Relaxed structures from a DFT study of Er on Zr's site in HfZrO4 (P-1)

They can include metastable forms and reference structures, such as a clean host or a free molecule. Learned potentials proposed many of the starting structures, and made any amorphous part.

A periodic cell (ErHf12O48Zr11, charge -1), relaxed in r2SCAN:
72
Lattice="-6.0065 5.1987 -5.2178 -6.0416 -5.2094 -5.2139 -3.3502 0.0228 10.493" pbc="T T T"
O -8.437 -0.906 -7.037
Er -10.269 0.189 -6.716
Hf -7.348 -2.398 -6.306
Hf -7.354 2.815 -6.285
O -9.048 1.813 -5.979
O -10.969 -1.342 -5.245
O -6.266 -3.944 -5.116
O -6.256 1.269 -5.093
O -11.428 1.311 -5.028
O -8.114 -1.748 -4.397
O -8.082 3.477 -4.374
Hf -9.845 -2.812 -4.108
Hf -9.806 2.387 -4.119
Zr -12.049 -0.222 -3.67
Zr -6.914 -0.236 -3.683
O -8.646 0.869 -3.401
O -10.458 -1.354 -2.675
O -5.312 -1.351 -2.711
O -5.369 3.792 -2.732
O -5.899 -3.805 -2.529
O -5.828 1.333 -2.469
O -10.948 1.355 -2.444
O -7.635 -0.88 -1.766
O -2.491 -0.851 -1.784
O -12.77 -0.864 -1.742
O -7.619 4.348 -1.744
Zr -14.506 0.231 -1.47
Zr -9.369 0.224 -1.479
Zr -4.237 0.223 -1.5
Hf -6.457 -2.398 -1.068
Hf -6.459 2.814 -1.056
O -8.201 -3.447 -0.781
O -8.177 1.742 -0.77
O -3.048 1.751 -0.795
O -10.036 -1.272 -0.071
O -4.896 -1.27 -0.093
O -5.37 1.266 0.138
O -10.492 1.293 0.154
O -7.223 -1.728 0.834
O -7.235 3.478 0.844
O -12.358 -1.743 0.854
Hf -8.938 -2.805 1.124
Hf -8.934 2.399 1.132
Zr -6.028 -0.221 1.546
Zr -0.883 -0.207 1.536
Zr -11.165 -0.215 1.572
O -7.783 -4.325 1.825
O -12.865 0.903 1.77
O -7.755 0.888 1.828
O -2.641 0.868 1.806
O -9.509 -1.35 2.532
O -4.444 -1.349 2.525
O -9.56 3.868 2.535
O -10.086 -3.83 2.766
O -10.055 1.379 2.78
O -4.94 1.372 2.754
O -6.739 -0.852 3.472
Zr -8.483 0.233 3.747
Zr -3.345 0.235 3.729
Hf -5.579 -2.376 4.171
Hf -5.565 2.828 4.174
O -7.317 -3.424 4.43
O -7.288 1.756 4.452
O -4.01 -1.263 5.139
O -9.14 -1.262 5.166
O -9.111 3.945 5.158
O -4.477 1.294 5.369
O -6.33 -1.717 6.068
Hf -8.052 -2.809 6.362
Hf -8.046 2.401 6.361
Zr -5.138 -0.203 6.78
O -6.868 0.897 7.065

A periodic cell (ErHf12O48Zr11, charge +1), relaxed in r2SCAN:
72
Lattice="-6.0065 5.1987 -5.2178 -6.0416 -5.2094 -5.2139 -3.3502 0.0228 10.493" pbc="T T T"
O -8.441 -0.893 -7.03
O -9.13 1.854 -6.955
Er -10.365 0.038 -6.699
Hf -7.381 -2.418 -6.287
O -11.005 -1.393 -5.221
O -6.289 -3.939 -5.106
O -6.28 1.279 -5.123
O -11.279 1.302 -5.042
O -8.181 3.322 -4.558
O -8.124 -1.767 -4.379
Hf -9.857 -2.83 -4.092
Hf -4.788 -2.757 -4.101
Hf -9.919 2.448 -3.964
Zr -6.961 -0.208 -3.685
Zr -12.052 -0.247 -3.645
O -8.711 0.864 -3.473
O -5.397 3.794 -2.755
O -10.472 -1.357 -2.66
O -5.342 -1.326 -2.685
O -5.882 -3.856 -2.568
O -5.845 1.327 -2.485
O -10.974 1.359 -2.388
O -12.811 -0.934 -1.784
O -7.659 -0.901 -1.781
O -2.442 -0.776 -1.766
O -7.678 4.252 -1.844
Zr -9.384 0.195 -1.475
Zr -4.234 0.224 -1.49
Zr -14.488 0.245 -1.439
Hf -6.438 -2.4 -1.083
Hf -6.494 2.771 -1.064
O -8.129 -3.528 -0.751
O -8.186 1.705 -0.769
O -3.074 1.769 -0.781
O -10.018 -1.294 -0.06
O -4.86 -1.309 -0.078
O -5.384 1.239 0.136
O -10.479 1.266 0.193
O -7.205 -1.722 0.789
O -7.282 3.536 0.789
O -12.413 -1.609 0.851
Hf -8.896 -2.821 1.128
Hf -8.916 2.391 1.125
Zr -0.961 -0.265 1.481
Zr -11.052 -0.258 1.601
Zr -6.042 -0.221 1.552
O -2.675 0.809 1.785
O -7.698 -4.246 1.923
O -7.705 0.916 1.86
O -12.587 1.28 2.152
O -9.504 -1.341 2.525
O -9.548 3.869 2.531
O -4.472 -1.346 2.586
O -10.042 -3.817 2.781
O -9.978 1.364 2.773
O -4.931 1.361 2.785
O -6.798 -0.96 3.445
Zr -3.344 0.225 3.749
Zr -8.45 0.226 3.772
Hf -10.624 2.868 4.085
Hf -5.564 2.832 4.194
Hf -5.605 -2.386 4.263
O -7.25 1.718 4.511
O -7.217 -3.61 4.706
O -9.143 3.944 5.143
O -9.15 -1.279 5.188
O -4.037 -1.275 5.16
O -4.447 1.31 5.389
O -6.405 -1.617 6.067
Hf -8.054 2.395 6.36
Zr -5.15 -0.166 6.789
O -6.848 0.964 7.106

A periodic cell (ErHf12O48Zr11, charge +3), relaxed in r2SCAN:
72
Lattice="-6.0065 5.1987 -5.2178 -6.0416 -5.2094 -5.2139 -3.3502 0.0228 10.493" pbc="T T T"
O -8.701 -0.429 -7.371
Er -10.549 0.236 -6.56
Hf -7.294 -2.533 -6.283
Hf -7.356 2.786 -6.298
O -9.096 1.798 -5.991
O -6.325 -3.905 -5.154
O -11.023 -1.341 -5.203
O -6.239 1.282 -5.12
O -11.506 1.367 -4.97
O -8.178 -1.599 -4.596
O -8.118 3.496 -4.403
Hf -9.846 -2.777 -4.133
Hf -9.858 2.43 -4.108
Zr -6.921 -0.175 -3.717
Zr -12.049 -0.226 -3.621
O -8.633 0.941 -3.415
O -10.449 -1.355 -2.681
O -5.328 -1.275 -2.71
O -5.37 3.821 -2.72
O -5.846 -3.745 -2.592
O -5.824 1.352 -2.495
O -10.951 1.351 -2.431
O -7.683 -0.926 -1.87
O -2.507 -0.859 -1.759
O -7.63 4.326 -1.778
O -12.783 -0.943 -1.738
Zr -9.352 0.229 -1.535
Zr -4.256 0.227 -1.51
Zr -14.498 0.17 -1.441
Hf -6.494 -2.345 -1.065
Hf -6.459 2.787 -1.063
O -3.071 1.85 -0.903
O -8.139 1.704 -0.762
O -8.148 -3.524 -0.748
O -9.928 -1.33 -0.125
O -4.925 -1.26 -0.094
O -10.442 1.269 0.115
O -5.339 1.277 0.13
O -7.282 -1.667 0.805
O -7.279 3.528 0.83
O -12.279 -1.731 0.854
Hf -8.9 -2.879 1.118
Hf -8.925 2.426 1.132
Zr -10.86 -0.268 1.404
Zr -6.012 -0.208 1.545
Zr -0.908 -0.227 1.524
O -7.743 0.895 1.849
O -2.608 0.931 1.791
O -7.723 -4.278 1.936
O -12.627 0.522 2.124
O -4.457 -1.336 2.532
O -9.619 -1.419 2.606
O -9.564 3.845 2.557
O -4.933 1.35 2.744
O -10.074 -3.909 2.762
O -10.029 1.34 2.753
O -6.788 -0.942 3.482
Zr -3.365 0.208 3.721
Zr -8.447 0.257 3.762
Hf -5.588 -2.421 4.2
Hf -5.517 2.781 4.162
O -7.248 1.734 4.474
O -7.244 -3.604 4.664
O -4.049 -1.294 5.143
O -9.105 -1.294 5.194
O -9.121 3.939 5.181
O -4.445 1.268 5.364
O -6.317 -1.827 6.178
Hf -8.141 -2.674 6.35
Hf -8.024 2.435 6.373
Zr -5.128 -0.216 6.788
O -6.856 0.892 7.041

A periodic cell (ErHf12O48Zr11, charge +2, atomic moments summing to 0.9 μB), relaxed in r2SCAN:
72
Lattice="-6.0065 5.1987 -5.2178 -6.0416 -5.2094 -5.2139 -3.3502 0.0228 10.493" pbc="T T T"
O -8.447 -0.869 -7.025
O -9.117 1.877 -6.964
Er -10.378 0.035 -6.691
Hf -7.381 -2.419 -6.297
O -11.006 -1.395 -5.225
O -6.303 -3.938 -5.119
O -6.276 1.281 -5.123
O -11.274 1.305 -5.05
O -8.181 3.33 -4.57
O -8.14 -1.761 -4.402
Hf -9.866 -2.829 -4.091
Hf -4.828 -2.753 -4.116
Hf -9.92 2.45 -3.968
Zr -12.05 -0.243 -3.651
Zr -6.97 -0.207 -3.692
O -8.707 0.871 -3.479
O -10.473 -1.357 -2.663
O -5.355 -1.328 -2.687
O -5.394 3.798 -2.747
O -5.876 -3.859 -2.573
O -5.846 1.326 -2.489
O -10.97 1.354 -2.392
O -7.689 4.246 -1.854
O -12.807 -0.937 -1.784
O -7.67 -0.912 -1.796
O -2.477 -0.833 -1.788
Zr -9.384 0.192 -1.475
Zr -4.273 0.217 -1.491
Zr -14.477 0.246 -1.439
Hf -6.446 -2.404 -1.08
Hf -6.498 2.776 -1.064
O -8.182 1.696 -0.763
O -3.064 1.737 -0.799
O -8.124 -3.538 -0.746
O -10.017 -1.291 -0.054
O -4.862 -1.309 -0.079
O -5.385 1.239 0.133
O -10.481 1.268 0.2
O -7.209 -1.712 0.791
O -7.287 3.545 0.786
O -12.413 -1.596 0.869
Hf -8.892 -2.823 1.125
Hf -8.909 2.392 1.126
Zr -0.961 -0.259 1.485
Zr -11.026 -0.255 1.599
Zr -6.039 -0.214 1.552
O -2.671 0.82 1.785
O -7.693 -4.24 1.93
O -7.699 0.919 1.874
O -12.569 1.337 2.169
O -9.508 -1.35 2.534
O -9.55 3.87 2.543
O -4.475 -1.345 2.583
O -10.053 -3.834 2.779
O -9.968 1.356 2.778
O -4.931 1.358 2.784
O -6.796 -0.967 3.461
Zr -8.439 0.224 3.78
Zr -3.347 0.223 3.751
Hf -10.574 2.854 4.107
Hf -5.558 2.829 4.193
Hf -5.596 -2.406 4.255
O -7.245 1.718 4.522
O -7.216 -3.611 4.717
O -9.156 -1.279 5.188
O -4.046 -1.279 5.167
O -9.131 3.95 5.152
O -4.445 1.312 5.385
O -6.419 -1.615 6.078
Hf -8.048 2.399 6.368
Zr -5.124 -0.154 6.779
O -6.842 0.951 7.108

A periodic cell (ErHf24O96Zr23, charge -1), relaxed in r2SCAN:
144
Lattice="4.2063 -10.4216 -5.2528 -4.2767 -10.3946 5.2606 -6.9153 -0.0147 -10.4522" pbc="T T T"
Zr -3.599 -10.648 -14.176
O -2.573 -9.035 -13.023
O -4.305 -6.103 -12.26
O -4.33 -11.296 -12.244
Er -0.931 -10.237 -11.988
Hf -3.129 -7.628 -11.556
Hf -3.165 -12.824 -11.544
O -4.89 -13.893 -11.258
O -4.872 -8.678 -11.265
O -6.741 -16.902 -10.559
O -6.726 -11.701 -10.559
O -6.703 -6.497 -10.563
O -6.682 -1.293 -10.576
O -1.633 -11.769 -10.52
O -2.09 -9.112 -10.305
O -3.927 -17.356 -9.656
O -3.944 -12.154 -9.643
O -3.903 -6.949 -9.65
Hf -5.649 -18.454 -9.359
Hf -5.637 -13.237 -9.355
Hf -5.609 -8.033 -9.363
Hf -0.469 -8.034 -9.394
Hf -5.602 -2.836 -9.364
Zr -7.858 -15.852 -8.915
Zr -2.73 -15.852 -8.941
Zr -7.847 -10.642 -8.921
Zr -2.712 -10.645 -8.942
Zr -7.824 -5.442 -8.918
Zr -2.696 -5.444 -8.946
O -4.463 -14.748 -8.656
O 0.692 -9.556 -8.675
O -4.455 -9.549 -8.655
O -4.428 -4.345 -8.657
O -1.11 -6.569 -7.965
O -6.286 -1.42 -7.97
O -6.262 -16.963 -7.939
O -6.268 -11.774 -7.94
O -1.118 -11.776 -7.947
O -6.244 -6.579 -7.945
O -6.771 -14.264 -7.707
O -1.63 -14.262 -7.731
O -6.755 -9.066 -7.711
O -1.606 -9.07 -7.714
O -6.733 -3.888 -7.702
O -3.433 -16.467 -7.011
O -8.57 -11.287 -6.999
O -3.431 -11.291 -7.012
O 1.705 -11.296 -7.041
O -8.549 -6.083 -7.002
O -3.41 -6.095 -7.021
Zr -0.027 -10.197 -6.752
Zr -5.179 -15.396 -6.733
Zr -5.163 -10.193 -6.734
Zr -5.142 -4.996 -6.732
Hf -2.29 -18.007 -6.299
Hf -7.402 -12.803 -6.29
Hf -2.258 -12.802 -6.313
Hf -7.383 -7.602 -6.295
Hf -2.24 -7.606 -6.316
O -3.985 -19.007 -5.991
O -9.124 -13.879 -6.012
O -3.981 -13.871 -6.029
O -9.119 -8.651 -6.04
O -3.959 -8.678 -6.029
O 1.166 -8.674 -6.049
O -3.951 -3.476 -6.03
O -5.849 -16.882 -5.32
O -0.697 -16.892 -5.337
O -5.828 -11.696 -5.329
O -0.686 -11.694 -5.339
O -5.805 -6.497 -5.329
O -0.671 -6.496 -5.348
O -6.306 -14.334 -5.093
O -1.169 -14.338 -5.116
O -6.276 -9.127 -5.105
O -1.152 -9.139 -5.109
O -6.275 -3.952 -5.098
O -1.124 -3.948 -5.11
O -3.013 -17.338 -4.381
O -8.155 -12.164 -4.398
O -3.002 -12.154 -4.414
O 2.114 -12.162 -4.438
O -2.992 -6.953 -4.414
O 2.137 -6.961 -4.433
O -2.981 -1.747 -4.42
Hf -4.728 -13.227 -4.127
Hf 0.402 -13.231 -4.146
Hf -4.717 -8.023 -4.127
Hf 0.416 -8.03 -4.145
Hf -4.71 -2.814 -4.131
Zr -1.826 -15.832 -3.698
Zr -6.958 -10.636 -3.682
Zr -1.815 -10.636 -3.701
Zr -1.802 -5.435 -3.706
O -8.663 -9.52 -3.48
O -3.559 -14.735 -3.415
O 1.564 -14.749 -3.44
O 1.562 -9.556 -3.448
O -3.541 -9.534 -3.423
O -3.529 -4.34 -3.424
O -0.247 -16.976 -2.725
O -5.304 -11.774 -2.723
O -0.233 -11.774 -2.727
O -5.345 -6.553 -2.719
O -0.216 -6.568 -2.73
O -0.764 -19.46 -2.502
O -5.868 -14.261 -2.478
O -0.735 -14.255 -2.489
O -0.727 -9.053 -2.491
O -5.841 -9.045 -2.479
O -0.703 -3.853 -2.496
O -2.548 -16.477 -1.771
O -7.583 -11.305 -1.794
O -2.53 -11.278 -1.778
O -2.52 -6.079 -1.782
Zr -4.286 -15.392 -1.498
Zr 0.841 -15.396 -1.515
Zr -4.272 -10.188 -1.505
Zr 0.861 -10.189 -1.517
Zr -4.255 -4.981 -1.506
Zr 0.882 -4.989 -1.523
Hf -1.387 -18.002 -1.077
Hf -6.492 -12.798 -1.067
Hf -1.373 -12.797 -1.075
Hf -1.356 -7.595 -1.077
Hf -1.336 -2.388 -1.082
O -3.094 -13.867 -0.79
O -3.076 -8.665 -0.796
O -3.056 -3.463 -0.796
O -4.928 -11.687 -0.088
O -0.306 -19.544 0.098
O -0.29 -14.336 0.125
O -5.391 -9.129 0.14
O -0.269 -9.13 0.123
O -0.251 -3.928 0.12
O -2.123 -12.151 0.828
O -2.105 -6.946 0.824
Hf -3.844 -13.223 1.113
Hf -3.829 -8.015 1.106
Zr -6.064 -10.627 1.546
O -2.677 -14.738 1.816
O -2.665 -9.535 1.803
O -4.478 -11.759 2.522
Zr -3.385 -10.172 3.729

A periodic cell (ErHf24O96Zr23, charge +1), relaxed in r2SCAN:
144
Lattice="4.2063 -10.4216 -5.2528 -4.2767 -10.3946 5.2606 -6.9153 -0.0147 -10.4522" pbc="T T T"
Zr -3.63 -10.652 -14.199
O -2.513 -9.05 -13.061
O -4.32 -11.306 -12.264
O -4.311 -6.118 -12.262
Er -1.006 -10.386 -11.972
Hf -3.111 -7.622 -11.572
Hf -3.206 -12.859 -11.544
O -4.899 -13.932 -11.255
O -4.815 -8.709 -11.255
O -6.74 -16.928 -10.568
O -6.725 -11.708 -10.564
O -6.692 -6.501 -10.561
O -6.699 -1.292 -10.584
O -1.672 -11.811 -10.501
O -1.932 -9.114 -10.334
O -3.981 -17.281 -9.688
O -3.972 -12.149 -9.654
O -3.869 -6.957 -9.661
Hf -5.711 -18.366 -9.365
Hf -5.659 -13.239 -9.354
Hf -5.595 -8.031 -9.361
Hf -5.611 -2.832 -9.376
Hf -0.567 -7.972 -9.261
Zr -2.747 -15.831 -8.953
Zr -7.888 -15.83 -8.916
Zr -2.723 -10.67 -8.935
Zr -7.845 -10.642 -8.925
Zr -7.826 -5.458 -8.924
Zr -2.721 -5.414 -8.946
O 0.639 -9.556 -8.779
O -4.421 -4.312 -8.651
O -4.466 -14.726 -8.646
O -4.424 -9.534 -8.647
O -1.122 -11.77 -7.955
O -6.283 -1.417 -7.984
O -6.283 -16.931 -7.94
O -6.269 -11.763 -7.938
O -6.24 -6.575 -7.946
O -1.136 -6.562 -7.933
O -1.613 -14.255 -7.746
O -6.778 -14.247 -7.708
O -6.744 -9.065 -7.703
O -1.626 -9.056 -7.699
O -6.747 -3.89 -7.709
O 1.694 -11.284 -7.069
O -4.057 -18.962 -7.004
O -3.382 -16.404 -7.008
O -8.595 -11.326 -7.039
O -3.43 -11.302 -7.027
O -8.6 -6.177 -7.042
O -3.424 -6.087 -7.023
Zr -0.038 -10.214 -6.767
Zr -5.167 -15.384 -6.737
Zr -5.163 -10.196 -6.742
Zr -5.159 -5.002 -6.731
Hf -7.404 -12.788 -6.294
Hf -2.25 -12.811 -6.319
Hf -7.383 -7.616 -6.269
Hf -2.258 -7.594 -6.287
O 1.155 -8.688 -6.073
O -9.101 -13.884 -5.982
O -3.983 -13.862 -6.036
O -3.958 -8.684 -6.027
O -3.96 -3.474 -6.027
O -9.019 -8.822 -5.816
O -0.712 -16.904 -5.37
O -0.681 -11.7 -5.353
O -5.815 -16.904 -5.319
O -5.812 -11.715 -5.322
O -5.819 -6.52 -5.329
O -0.669 -6.486 -5.344
O -1.175 -14.362 -5.126
O -6.31 -14.335 -5.094
O -6.264 -9.16 -5.087
O -1.145 -9.141 -5.112
O -6.282 -3.963 -5.106
O -1.123 -3.935 -5.109
O -3.103 -17.487 -4.583
O 2.1 -12.158 -4.455
O 2.123 -6.937 -4.471
O -2.984 -12.181 -4.413
O -8.201 -12.026 -4.402
O -2.986 -6.95 -4.411
O -2.99 -1.753 -4.423
Hf 0.412 -8.026 -4.152
Hf -4.701 -13.252 -4.143
Hf 0.392 -13.25 -4.15
Hf -4.687 -8.044 -4.142
Hf -4.71 -2.828 -4.127
Zr -1.871 -15.891 -3.757
Zr -6.828 -10.688 -3.662
Zr -1.791 -10.648 -3.711
Zr -1.786 -5.428 -3.701
O -3.585 -14.806 -3.459
O 1.572 -14.745 -3.433
O -3.506 -9.553 -3.437
O 1.574 -9.538 -3.448
O -3.521 -4.343 -3.429
O -8.379 -9.16 -3.11
O -0.281 -16.988 -2.755
O -5.293 -11.782 -2.736
O -0.214 -11.797 -2.728
O -5.334 -6.565 -2.733
O -0.206 -6.568 -2.728
O -0.765 -19.474 -2.52
O -5.857 -14.26 -2.471
O -0.767 -14.3 -2.519
O -5.755 -9.062 -2.502
O -0.712 -9.062 -2.491
O -0.702 -3.851 -2.494
O -2.604 -16.55 -1.863
O -7.567 -11.292 -1.793
O -2.514 -11.298 -1.793
O -2.518 -6.088 -1.792
Zr -4.282 -15.384 -1.489
Zr 0.826 -15.414 -1.544
Zr -4.226 -10.204 -1.5
Zr 0.871 -10.191 -1.513
Zr -4.233 -4.966 -1.517
Zr 0.881 -4.984 -1.513
Hf -6.398 -7.557 -1.18
Hf -1.412 -18.023 -1.102
Hf -1.361 -12.814 -1.091
Hf -1.342 -7.594 -1.083
Hf -1.346 -2.381 -1.097
Hf -6.501 -12.814 -1.048
O -3.084 -13.887 -0.799
O -3.056 -8.688 -0.783
O -3.059 -3.46 -0.803
O -4.933 -11.685 -0.094
O -0.313 -19.527 0.086
O -0.302 -14.349 0.111
O -5.416 -9.117 0.098
O -0.242 -9.125 0.122
O -0.248 -3.925 0.115
O -2.134 -12.13 0.799
O -2.121 -6.931 0.791
Hf -3.844 -13.204 1.112
Hf -3.825 -8.022 1.094
Zr -6.079 -10.614 1.522
O -2.677 -14.715 1.832
O -2.63 -9.477 1.861
O -4.486 -11.75 2.514
Zr -3.385 -10.186 3.735

A periodic cell (ErHf12O48Zr11, charge +1), relaxed in HSE06:
72
Lattice="-6.0065 5.1987 -5.2178 -6.0416 -5.2094 -5.2139 -3.3502 0.0228 10.493" pbc="T T T"
O -8.429 -0.897 -7.049
O -9.128 1.859 -6.98
Er -10.36 0.034 -6.692
Hf -7.38 -2.423 -6.289
O -11.023 -1.4 -5.204
O -6.288 -3.95 -5.11
O -6.277 1.267 -5.12
O -11.283 1.3 -5.028
O -8.174 3.337 -4.559
O -8.123 -1.751 -4.388
Hf -9.854 -2.833 -4.088
Hf -4.788 -2.754 -4.104
Hf -9.912 2.45 -3.963
Zr -6.964 -0.207 -3.684
Zr -12.058 -0.249 -3.636
O -8.697 0.866 -3.463
O -5.422 3.793 -2.76
O -10.485 -1.347 -2.656
O -5.357 -1.314 -2.69
O -5.888 -3.856 -2.577
O -5.834 1.312 -2.481
O -10.957 1.348 -2.384
O -7.695 4.247 -1.86
O -12.826 -0.939 -1.799
O -7.677 -0.904 -1.801
O -2.45 -0.771 -1.779
Zr -9.383 0.192 -1.479
Zr -4.229 0.221 -1.492
Zr -14.484 0.244 -1.442
Hf -6.442 -2.395 -1.084
Hf -6.504 2.765 -1.063
O -8.193 1.687 -0.762
O -3.082 1.759 -0.778
O -8.131 -3.545 -0.746
O -10.018 -1.285 -0.058
O -4.859 -1.304 -0.083
O -5.381 1.225 0.14
O -10.479 1.255 0.2
O -7.203 -1.704 0.783
O -12.41 -1.587 0.85
O -7.289 3.554 0.783
Hf -8.89 -2.826 1.129
Hf -8.916 2.39 1.128
Zr -0.965 -0.26 1.484
Zr -11.041 -0.261 1.605
Zr -6.045 -0.218 1.553
O -2.661 0.81 1.801
O -7.682 -4.244 1.939
O -7.688 0.92 1.877
O -12.576 1.287 2.17
O -9.506 -1.333 2.519
O -9.561 3.88 2.532
O -4.484 -1.336 2.578
O -10.028 -3.83 2.779
O -4.917 1.35 2.789
O -9.96 1.353 2.778
O -6.809 -0.956 3.431
Zr -3.342 0.22 3.748
Zr -8.445 0.223 3.769
Hf -10.622 2.874 4.087
Hf -5.566 2.833 4.197
Hf -5.609 -2.385 4.261
O -7.253 1.704 4.517
O -7.225 -3.615 4.7
O -9.144 3.955 5.141
O -9.151 -1.273 5.185
O -4.041 -1.265 5.157
O -4.445 1.3 5.392
O -6.401 -1.604 6.062
Hf -8.052 2.391 6.363
Zr -5.152 -0.164 6.793
O -6.835 0.966 7.122

A periodic cell (ErHf12O48Zr11, charge -1), relaxed in HSE06:
72
Lattice="-6.0065 5.1987 -5.2178 -6.0416 -5.2094 -5.2139 -3.3502 0.0228 10.493" pbc="T T T"
O -8.431 -0.918 -7.062
Er -10.273 0.185 -6.707
Hf -7.345 -2.402 -6.306
Hf -7.348 2.824 -6.286
O -9.041 1.822 -5.967
O -10.983 -1.351 -5.229
O -6.262 -3.954 -5.117
O -6.252 1.26 -5.092
O -11.436 1.311 -5.01
O -8.111 -1.736 -4.403
O -8.078 3.492 -4.377
Hf -9.843 -2.818 -4.105
Hf -9.806 2.39 -4.115
Zr -12.053 -0.221 -3.665
Zr -6.918 -0.232 -3.684
O -8.633 0.871 -3.385
O -10.47 -1.344 -2.674
O -5.325 -1.337 -2.715
O -5.393 3.791 -2.741
O -5.904 -3.804 -2.539
O -5.816 1.319 -2.467
O -10.937 1.343 -2.439
O -12.785 -0.867 -1.756
O -7.649 -0.881 -1.784
O -2.503 -0.849 -1.8
O -7.635 4.344 -1.76
Zr -14.503 0.23 -1.471
Zr -9.368 0.222 -1.482
Zr -4.235 0.222 -1.501
Hf -6.458 -2.396 -1.067
Hf -6.465 2.811 -1.055
O -8.205 -3.458 -0.778
O -8.182 1.727 -0.767
O -3.052 1.738 -0.792
O -10.036 -1.264 -0.075
O -4.899 -1.259 -0.095
O -5.369 1.254 0.142
O -10.488 1.283 0.154
O -7.22 -1.712 0.83
O -7.236 3.489 0.843
O -12.354 -1.732 0.851
Hf -8.934 -2.806 1.124
Hf -8.934 2.396 1.131
Zr -6.03 -0.218 1.548
Zr -0.886 -0.204 1.535
Zr -11.162 -0.215 1.567
O -7.77 -4.325 1.842
O -12.843 0.907 1.767
O -7.741 0.891 1.844
O -2.629 0.866 1.823
O -9.515 -1.339 2.528
O -4.457 -1.335 2.524
O -9.57 3.881 2.53
O -10.072 -3.843 2.767
O -10.043 1.368 2.783
O -4.928 1.36 2.759
O -6.752 -0.853 3.457
Zr -8.48 0.23 3.744
Zr -3.343 0.234 3.728
Hf -5.58 -2.375 4.172
Hf -5.567 2.828 4.176
O -7.321 -3.433 4.43
O -7.291 1.742 4.456
O -4.012 -1.253 5.136
O -9.142 -1.251 5.163
O -9.11 3.955 5.154
O -4.473 1.284 5.372
O -6.326 -1.701 6.063
Hf -8.05 -2.81 6.36
Hf -8.044 2.398 6.36
Zr -5.14 -0.201 6.781
O -6.854 0.898 7.08

A periodic cell (ErHf12O48Zr11, net moment 1 μB), relaxed in HSE06:
72
Lattice="-6.0065 5.1987 -5.2178 -6.0416 -5.2094 -5.2139 -3.3502 0.0228 10.493" pbc="T T T"
O -8.429 -0.875 -7.017
Er -10.333 0.111 -6.742
Hf -7.354 -2.402 -6.3
O -8.99 1.78 -5.992
O -10.997 -1.372 -5.237
O -6.263 -3.949 -5.115
O -6.264 1.275 -5.099
O -11.388 1.308 -5.027
O -8.112 -1.754 -4.396
O -8.078 3.484 -4.407
Hf -9.849 -2.822 -4.106
Hf -9.843 2.432 -4.047
Zr -12.055 -0.228 -3.67
Zr -6.922 -0.238 -3.692
O -8.655 0.872 -3.47
O -10.472 -1.338 -2.681
O -5.333 -1.342 -2.707
O -5.41 3.777 -2.745
O -5.915 -3.811 -2.534
O -5.814 1.303 -2.471
O -10.931 1.362 -2.438
O -2.535 -0.959 -1.799
O -12.776 -0.858 -1.758
O -7.659 -0.87 -1.796
O -7.639 4.343 -1.761
Zr -9.385 0.203 -1.49
Zr -4.243 0.206 -1.498
Zr -14.474 0.266 -1.474
Hf -6.472 -2.392 -1.071
Hf -6.488 2.788 -1.061
O -8.206 -3.455 -0.772
O -8.205 1.723 -0.787
O -3.05 1.717 -0.796
O -10.041 -1.257 -0.075
O -4.873 -1.295 -0.092
O -5.374 1.232 0.133
O -10.495 1.281 0.159
O -7.216 -1.708 0.823
O -7.243 3.489 0.834
O -12.35 -1.727 0.874
Hf -8.938 -2.797 1.128
Hf -8.933 2.394 1.123
Zr -0.916 -0.202 1.533
Zr -11.167 -0.2 1.583
Zr -6.044 -0.21 1.552
O -7.753 -4.304 1.842
O -12.843 0.932 1.804
O -7.742 0.89 1.839
O -2.644 0.858 1.825
O -9.528 -1.333 2.53
O -4.458 -1.326 2.544
O -9.547 3.897 2.544
O -10.073 -3.846 2.773
O -10.028 1.391 2.781
O -4.932 1.367 2.762
O -6.755 -0.851 3.457
Zr -8.479 0.221 3.743
Zr -3.344 0.243 3.739
Hf -5.583 -2.365 4.193
Hf -5.572 2.83 4.179
Hf -10.56 2.899 4.19
O -7.314 -3.422 4.447
O -7.299 1.746 4.467
O -9.147 -1.245 5.17
O -4.012 -1.248 5.152
O -9.076 3.974 5.158
O -4.476 1.287 5.378
O -6.332 -1.687 6.064
Hf -8.058 -2.802 6.369
Hf -8.024 2.381 6.375
Zr -5.134 -0.204 6.783
O -6.841 0.889 7.103
